Relaxed structures from a DFT study of interstitial H next to interstitial H in Ge (Fd-3m)

They can include metastable forms and reference structures, such as a clean host or a free molecule. Learned potentials proposed many of the starting structures, and made any amorphous part.

A periodic cell (Ge256H2), relaxed in HSE06:
258
Lattice="-11.372 11.372 11.372 11.372 -11.372 11.372 11.372 11.372 -11.372" pbc="T T T"
Ge 8.527 14.213 -8.528
Ge 12.794 7.107 -7.108
Ge 9.953 9.95 -7.11
Ge 7.107 12.79 -7.107
Ge 14.215 5.686 -5.685
Ge 5.715 8.507 -5.716
Ge 11.373 8.528 -5.687
Ge 8.537 11.372 -5.686
Ge 5.689 14.221 -5.69
Ge 12.794 4.263 -4.265
Ge 18.478 4.263 -4.264
Ge 4.264 7.089 -4.264
Ge 9.954 7.105 -4.265
H 4.268 9.573 -4.263
Ge 7.123 9.951 -4.265
Ge 4.264 12.812 -4.265
Ge 2.842 2.843 -2.843
Ge 8.53 2.842 -2.843
Ge 14.215 2.843 -2.843
Ge 5.689 5.68 -2.839
Ge 11.373 5.684 -2.843
Ge 2.813 8.507 -2.813
Ge 8.537 8.529 -2.843
Ge 5.715 11.394 -2.813
Ge 2.839 14.221 -2.839
Ge 1.421 1.421 -1.421
Ge 7.105 1.422 -1.423
Ge 12.792 1.422 -1.423
Ge 18.477 1.42 -1.421
Ge 4.263 4.262 -1.419
Ge 9.949 4.266 -1.422
Ge 15.636 4.266 -1.423
Ge 1.4 7.086 -1.401
Ge 7.107 7.111 -1.421
Ge 12.793 7.109 -1.423
Ge 4.264 9.95 -1.405
Ge 9.953 9.952 -1.419
Ge 1.421 12.79 -1.421
Ge 7.128 12.815 -1.401
Ge 4.265 15.639 -1.419
Ge 1.423 18.479 -1.423
Ge 2.843 0 -0.001
Ge 14.214 0.001 -0.001
Ge -0.001 2.842 0.001
Ge 5.685 2.842 0.002
Ge 11.37 2.844 -0.002
Ge 17.057 2.845 -0.002
Ge 2.842 5.678 0.009
Ge 8.527 5.688 -0.001
Ge 14.214 5.689 -0.003
Ge -0.009 8.528 0.008
Ge 5.686 8.529 0.008
Ge 11.373 8.53 0.002
Ge 2.842 11.372 0.008
Ge 8.537 11.373 0.008
Ge 0.001 14.213 -0.001
Ge 5.686 14.223 0.009
Ge 2.843 17.059 0.001
Ge 0.003 19.901 -0.003
Ge 1.422 -1.422 1.42
Ge 7.105 -1.421 1.42
Ge -1.423 1.421 1.422
Ge 4.264 1.421 1.422
Ge 9.944 1.423 1.416
Ge 15.635 1.424 1.418
Ge 1.42 4.259 1.427
Ge 7.106 4.266 1.421
Ge 12.791 4.27 1.416
Ge -1.428 7.106 1.427
Ge 4.263 7.105 1.425
Ge 9.949 7.108 1.421
Ge 1.418 9.949 1.425
Ge 7.11 9.952 1.425
Ge -1.421 12.793 1.421
Ge 4.265 12.796 1.425
Ge 1.422 15.635 1.421
Ge -1.416 18.478 1.416
Ge 2.843 -2.842 2.843
Ge 8.527 -2.842 2.841
Ge 0.001 -0.001 2.841
Ge 5.685 0 2.843
Ge 11.363 0.001 2.835
Ge 17.058 0 2.835
Ge 2.842 2.84 2.846
Ge 8.527 2.844 2.842
Ge 14.214 2.851 2.834
Ge -0.002 5.685 2.845
Ge 5.685 5.684 2.845
Ge 11.371 5.688 2.842
Ge -2.847 8.529 2.847
Ge 2.842 8.528 2.845
Ge 8.53 8.53 2.845
Ge -0.002 11.371 2.845
Ge 5.686 11.373 2.845
Ge -2.843 14.214 2.842
Ge 2.843 14.217 2.845
Ge 0.001 17.057 2.842
Ge -2.835 19.9 2.835
Ge 15.636 -1.422 4.249
Ge 12.772 1.443 4.244
Ge -4.244 18.458 4.244
Ge 7.107 -4.262 4.266
Ge 12.793 -4.261 4.265
Ge 4.264 -1.421 4.265
Ge 9.946 -1.42 4.262
Ge 1.421 1.42 4.266
Ge 7.106 1.422 4.264
Ge -1.423 4.263 4.265
Ge 4.264 4.263 4.266
Ge 9.944 4.27 4.263
Ge 15.635 4.267 4.262
Ge -4.267 7.107 4.266
Ge 1.42 7.107 4.266
Ge 7.105 7.109 4.264
Ge 12.793 7.108 4.264
Ge -1.423 9.95 4.266
Ge 4.264 9.951 4.265
Ge 9.951 9.951 4.266
Ge -4.265 12.793 4.264
Ge 1.423 12.792 4.264
Ge 7.108 12.794 4.266
Ge -1.416 15.631 4.263
Ge 4.264 15.638 4.266
Ge 8.527 -5.688 5.687
Ge 5.685 -2.842 5.687
Ge 11.363 -2.843 5.686
Ge 2.842 -0.001 5.687
Ge 8.527 0.001 5.685
Ge 14.185 0.022 5.656
Ge 0.001 2.845 5.687
Ge 5.685 2.843 5.687
Ge 11.363 2.851 5.685
Ge -2.842 5.687 5.686
Ge 2.843 5.686 5.686
Ge 8.525 5.689 5.686
Ge 14.214 5.687 5.686
Ge -5.687 8.529 5.687
Ge 0 8.53 5.686
Ge 5.685 8.53 5.686
Ge 11.372 8.529 5.687
Ge -2.844 11.372 5.687
Ge 2.843 11.371 5.686
Ge 8.528 11.372 5.687
Ge -5.686 14.214 5.686
Ge 0.003 14.212 5.686
Ge 5.685 14.215 5.687
Ge -2.835 17.05 5.685
Ge 12.79 -7.11 7.109
Ge 4.264 -4.264 7.108
Ge 9.946 -4.267 7.108
Ge 1.421 -1.422 7.108
Ge 7.107 -1.421 7.108
Ge 12.777 -1.422 7.107
H 15.633 -1.045 7.107
Ge -1.418 1.424 7.108
Ge 4.264 1.421 7.108
Ge 9.946 1.424 7.107
Ge -4.262 4.267 7.109
Ge 1.422 4.266 7.108
Ge 7.105 4.266 7.107
Ge 12.79 4.267 7.107
Ge -7.108 7.107 7.108
Ge -1.421 7.109 7.108
Ge 4.264 7.108 7.108
Ge 9.949 7.109 7.107
Ge -4.266 9.951 7.108
Ge 1.421 9.951 7.108
Ge 7.107 9.951 7.108
Ge -7.108 12.794 7.108
Ge -1.421 12.792 7.107
Ge 4.264 12.793 7.108
Ge 9.949 12.793 7.108
Ge -4.262 15.634 7.107
Ge 5.685 -5.685 8.528
Ge 11.363 -5.694 8.53
Ge 2.842 -2.842 8.528
Ge 8.527 -2.844 8.53
Ge 0.001 0.001 8.53
Ge 5.685 -0.001 8.528
Ge 11.363 0 8.529
Ge 2.843 2.843 8.528
Ge 8.527 2.845 8.529
Ge -2.835 2.851 8.53
Ge -5.686 5.687 8.529
Ge 0.003 5.689 8.529
Ge 5.685 5.686 8.529
Ge 11.37 5.687 8.529
Ge -8.529 8.529 8.528
Ge -2.844 8.529 8.528
Ge 2.843 8.53 8.529
Ge 8.528 8.53 8.529
Ge -5.687 11.372 8.528
Ge 0 11.372 8.529
Ge 5.685 11.371 8.529
Ge 8.525 14.212 8.529
Ge 7.107 1.42 9.949
Ge 4.264 4.263 9.949
Ge 9.951 4.263 9.95
Ge 7.108 7.107 9.949
Ge -7.108 9.951 9.95
Ge -1.423 9.951 9.949
Ge 9.951 9.95 9.949
Ge 9.944 -7.113 9.952
Ge 7.106 -4.265 9.951
Ge 4.264 -1.421 9.95
Ge 9.947 -1.423 9.953
Ge 1.422 1.422 9.951
Ge -1.416 4.27 9.952
Ge -4.265 7.108 9.951
Ge 1.423 7.109 9.951
Ge 4.264 9.951 9.951
Ge 8.527 -5.687 11.373
Ge 5.685 -2.842 11.372
Ge 2.843 -0.001 11.372
Ge 8.527 -0.001 11.374
Ge 0.001 2.844 11.373
Ge 5.685 2.84 11.369
Ge -2.843 5.688 11.373
Ge 2.843 5.684 11.37
Ge 8.529 5.685 11.37
Ge -5.687 8.529 11.371
Ge -0.002 8.53 11.37
Ge 5.686 8.528 11.371
Ge -2.847 11.372 11.369
Ge 8.53 11.371 11.37
Ge 7.106 -7.108 12.794
Ge 4.264 -4.263 12.793
Ge 1.422 -1.421 12.795
Ge 7.106 -1.422 12.795
Ge -1.416 1.423 12.799
Ge 4.264 1.42 12.793
Ge -4.264 4.27 12.799
Ge 1.422 4.266 12.794
Ge 7.108 4.259 12.788
Ge -7.108 7.109 12.794
Ge -1.422 7.109 12.794
Ge 4.265 7.105 12.79
Ge 7.11 9.95 12.79
Ge 1.418 9.952 12.79
Ge 5.685 -5.685 14.214
Ge 2.843 -2.843 14.216
Ge 0.003 0 14.219
Ge 5.685 0 14.216
Ge -2.843 2.844 14.217
Ge 2.843 2.842 14.214
Ge -5.687 5.689 14.219
Ge 0.001 5.688 14.216
Ge 5.686 5.678 14.206
Ge 2.842 8.529 14.207
Ge 4.264 -1.421 15.637
Ge 1.423 1.422 15.638
Ge -1.421 4.266 15.637
Ge 4.265 4.262 15.634
Ge 2.843 0 17.059
Ge -0.002 2.842 17.059
Ge 2.839 5.68 17.054
Ge 1.422 -1.421 18.48
Ge 0 0 19.9

A periodic cell (Ge256H2), relaxed in r2SCAN:
258
Lattice="-11.3521 11.3521 11.3521 11.3521 -11.3521 11.3521 11.3521 11.3521 -11.3521" pbc="T T T"
Ge 8.512 14.188 -8.513
Ge 12.772 7.094 -7.096
Ge 9.936 9.932 -7.098
Ge 7.094 12.767 -7.095
Ge 14.19 5.677 -5.675
Ge 5.707 8.49 -5.707
Ge 11.353 8.513 -5.677
Ge 8.523 11.353 -5.677
Ge 5.679 14.197 -5.68
Ge 12.772 4.256 -4.257
Ge 18.445 4.256 -4.257
Ge 4.256 7.075 -4.257
Ge 9.936 7.092 -4.258
H 4.258 9.558 -4.256
Ge 7.113 9.933 -4.257
H 4.255 10.308 -4.257
Ge 4.256 12.792 -4.257
Ge 2.837 2.837 -2.837
Ge 8.515 2.837 -2.838
Ge 14.19 2.837 -2.838
Ge 5.679 5.669 -2.834
Ge 11.354 5.674 -2.838
Ge 2.806 8.49 -2.807
Ge 8.523 8.513 -2.837
Ge 5.707 11.376 -2.807
Ge 2.834 14.197 -2.834
Ge 1.418 1.418 -1.419
Ge 7.092 1.42 -1.421
Ge 12.77 1.42 -1.42
Ge 18.445 1.417 -1.419
Ge 4.255 4.254 -1.416
Ge 9.932 4.258 -1.42
Ge 15.608 4.258 -1.42
Ge 1.397 7.073 -1.397
Ge 7.094 7.099 -1.419
Ge 12.77 7.097 -1.421
Ge 4.256 9.933 -1.4
Ge 9.936 9.934 -1.416
Ge 1.419 12.767 -1.419
Ge 7.116 12.793 -1.397
Ge 4.258 15.612 -1.416
Ge 1.42 18.447 -1.421
Ge 2.838 0 -0.001
Ge 14.189 0.001 -0.001
Ge -0.002 2.836 0.001
Ge 5.675 2.837 0.002
Ge 11.35 2.839 -0.002
Ge 17.027 2.84 -0.002
Ge 2.836 5.668 0.009
Ge 8.512 5.678 -0.001
Ge 14.19 5.68 -0.003
Ge -0.009 8.513 0.009
Ge 5.676 8.513 0.009
Ge 11.353 8.515 0.002
Ge 2.837 11.353 0.009
Ge 8.522 11.353 0.009
Ge 0.001 14.188 -0.001
Ge 5.677 14.198 0.009
Ge 2.838 17.029 0.002
Ge 0.003 19.866 -0.004
Ge 1.42 -1.419 1.418
Ge 7.093 -1.419 1.418
Ge -1.42 1.418 1.42
Ge 4.256 1.418 1.42
Ge 9.927 1.42 1.413
Ge 15.608 1.422 1.415
Ge 1.417 4.251 1.425
Ge 7.094 4.258 1.418
Ge 12.769 4.263 1.413
Ge 18.446 4.256 1.42
Ge -1.426 7.094 1.425
Ge 4.256 7.092 1.423
Ge 9.932 7.096 1.419
Ge 1.416 9.932 1.423
Ge 7.097 9.934 1.423
Ge -1.419 12.77 1.419
Ge 4.257 12.774 1.423
Ge 1.419 15.608 1.418
Ge -1.414 18.446 1.413
Ge 2.838 -2.837 2.838
Ge 8.512 -2.837 2.836
Ge 0.001 -0.001 2.836
Ge 5.675 -0.001 2.838
Ge 11.343 0.001 2.83
Ge 17.028 0.001 2.829
Ge 2.838 2.834 2.842
Ge 8.512 2.839 2.837
Ge 14.189 2.846 2.829
Ge -0.002 5.675 2.84
Ge 5.675 5.674 2.84
Ge 11.351 5.678 2.837
Ge -2.842 8.514 2.842
Ge 2.837 8.513 2.84
Ge 8.515 8.515 2.84
Ge -0.003 11.351 2.84
Ge 5.676 11.353 2.84
Ge -2.838 14.189 2.837
Ge 2.838 14.192 2.84
Ge 0.001 17.027 2.837
Ge -2.83 19.865 2.83
Ge 15.609 -1.419 4.239
Ge 12.749 1.441 4.235
Ge -4.236 18.425 4.235
Ge 7.095 -4.255 4.259
Ge 12.771 -4.253 4.257
Ge 4.256 -1.419 4.258
Ge 9.929 -1.418 4.254
Ge 1.418 1.417 4.259
Ge 7.093 1.42 4.256
Ge -1.42 4.256 4.258
Ge 4.256 4.256 4.259
Ge 9.926 4.263 4.256
Ge 15.608 4.26 4.254
Ge -4.26 7.094 4.259
Ge 1.418 7.094 4.258
Ge 7.093 7.097 4.257
Ge 12.77 7.096 4.257
Ge -1.421 9.933 4.259
Ge 4.256 9.933 4.257
Ge 9.934 9.933 4.259
Ge -4.257 12.771 4.257
Ge 1.42 12.769 4.257
Ge 7.095 12.772 4.258
Ge -1.414 15.603 4.256
Ge 4.257 15.61 4.259
Ge 14.158 0.024 5.645
Ge 8.511 -5.678 5.677
Ge 5.676 -2.837 5.677
Ge 11.342 -2.839 5.676
Ge 2.837 -0.001 5.677
Ge 8.512 0.001 5.675
Ge 0.001 2.84 5.677
Ge 5.675 2.838 5.677
Ge 11.342 2.846 5.675
Ge -2.837 5.677 5.677
Ge 2.838 5.677 5.677
Ge 8.51 5.68 5.676
Ge 14.189 5.677 5.676
Ge -5.677 8.514 5.677
Ge 0 8.515 5.677
Ge 5.675 8.515 5.676
Ge 11.352 8.514 5.677
Ge -2.839 11.352 5.677
Ge 2.838 11.351 5.676
Ge 8.513 11.351 5.677
Ge -5.676 14.19 5.676
Ge 0.003 14.187 5.676
Ge 5.675 14.19 5.677
Ge -2.83 17.02 5.675
Ge 12.768 -7.098 7.096
Ge 4.256 -4.256 7.095
Ge 9.928 -4.26 7.096
Ge 1.418 -1.419 7.095
Ge 7.094 -1.419 7.095
Ge 12.752 -1.419 7.095
Ge -1.416 1.422 7.096
Ge 4.256 1.418 7.095
Ge 9.928 1.422 7.094
Ge -4.255 4.26 7.096
Ge 1.42 4.258 7.096
Ge 7.093 4.258 7.095
Ge 12.768 4.26 7.094
Ge -7.096 7.095 7.095
Ge -1.419 7.096 7.096
Ge 4.256 7.096 7.095
Ge 9.932 7.096 7.095
Ge -4.258 9.933 7.095
Ge 1.419 9.933 7.095
Ge 7.094 9.933 7.095
Ge -7.096 12.771 7.095
Ge -1.419 12.77 7.095
Ge 4.256 12.77 7.095
Ge 9.932 12.77 7.096
Ge -4.255 15.607 7.094
Ge 5.675 -5.676 8.514
Ge 11.342 -5.684 8.515
Ge 2.837 -2.837 8.514
Ge 8.512 -2.839 8.515
Ge 0.001 0.001 8.515
Ge 5.676 -0.001 8.514
Ge 11.342 0.001 8.515
Ge -2.83 2.846 8.515
Ge 2.838 2.838 8.514
Ge 8.511 2.84 8.514
Ge -5.676 5.677 8.515
Ge 0.003 5.68 8.514
Ge 5.675 5.677 8.514
Ge 11.35 5.677 8.514
Ge -8.514 8.514 8.513
Ge -2.839 8.514 8.513
Ge 2.838 8.515 8.514
Ge 8.513 8.515 8.514
Ge -5.677 11.352 8.513
Ge 0 11.352 8.514
Ge 5.675 11.351 8.514
Ge 8.51 14.187 8.514
Ge 9.926 -7.101 9.935
Ge 7.093 -4.258 9.934
Ge 4.256 -1.419 9.933
Ge 9.929 -1.42 9.936
Ge 1.42 1.42 9.934
Ge 7.095 1.417 9.931
Ge -1.414 4.263 9.935
Ge 4.257 4.256 9.932
Ge 9.933 4.256 9.933
Ge -4.257 7.096 9.934
Ge 1.42 7.097 9.934
Ge 7.095 7.094 9.932
Ge -7.096 9.933 9.932
Ge -1.421 9.933 9.932
Ge 4.256 9.933 9.933
Ge 9.934 9.933 9.932
Ge 5.675 2.834 11.349
Ge -2.842 11.352 11.349
Ge 8.512 -5.677 11.353
Ge 5.675 -2.838 11.352
Ge 2.838 -0.001 11.352
Ge 8.512 -0.001 11.354
Ge 0.001 2.839 11.353
Ge -2.838 5.678 11.353
Ge 2.838 5.674 11.35
Ge 8.515 5.675 11.351
Ge -5.677 8.514 11.352
Ge -0.002 8.515 11.35
Ge 5.676 8.513 11.351
Ge 8.515 11.351 11.35
Ge 4.256 -4.256 12.77
Ge 1.42 -1.419 12.773
Ge 7.093 -1.419 12.773
Ge -1.414 1.42 12.777
Ge 4.257 1.418 12.77
Ge -4.256 4.263 12.777
Ge 1.419 4.258 12.772
Ge 7.096 4.251 12.765
Ge -7.095 7.096 12.772
Ge -1.419 7.096 12.772
Ge 4.257 7.092 12.767
Ge 1.416 9.934 12.767
Ge 7.097 9.932 12.767
Ge 5.675 -5.675 14.189
Ge 2.838 -2.838 14.191
Ge 0.003 0 14.194
Ge 5.675 0 14.191
Ge -2.838 2.839 14.192
Ge 2.838 2.837 14.189
Ge -5.677 5.68 14.194
Ge 0.001 5.678 14.192
Ge 5.676 5.668 14.181
Ge 2.837 8.513 14.181
Ge 4.256 -1.419 15.61
Ge 1.42 1.42 15.611
Ge -1.419 4.258 15.61
Ge 4.258 4.254 15.606
Ge 2.838 0 17.029
Ge -0.002 2.837 17.029
Ge 2.834 5.669 17.024
Ge 1.419 -1.419 18.447
Ge 0 0 19.866
